Relaxed crystal structures

KAuPb (P63/mmc), relaxed in r2SCAN:
{"group": "P6_3/mmc", "cell": {"a": 5.02, "c": 8.064}, "sites": [["K", "2a", 0, 0, 0], ["Au", "2c", "1/3", "2/3", 0.25], ["Pb", "2d", "1/3", "2/3", 0.75]]}

KAuSn (P63/mmc), relaxed in r2SCAN:
{"group": "P6_3/mmc", "cell": {"a": 4.614, "c": 10.525}, "sites": [["K", "2a", 0, 0, 0], ["Au", "2c", "1/3", "2/3", 0.25], ["Sn", "2d", "1/3", "2/3", 0.75]]}

KAuSe (P63/mmc), relaxed in r2SCAN:
{"group": "P6_3/mmc", "cell": {"a": 4.471, "c": 9.431}, "sites": [["K", "2a", 0, 0, 0], ["Au", "2c", "1/3", "2/3", 0.25], ["Se", "2d", "1/3", "2/3", 0.75]]}
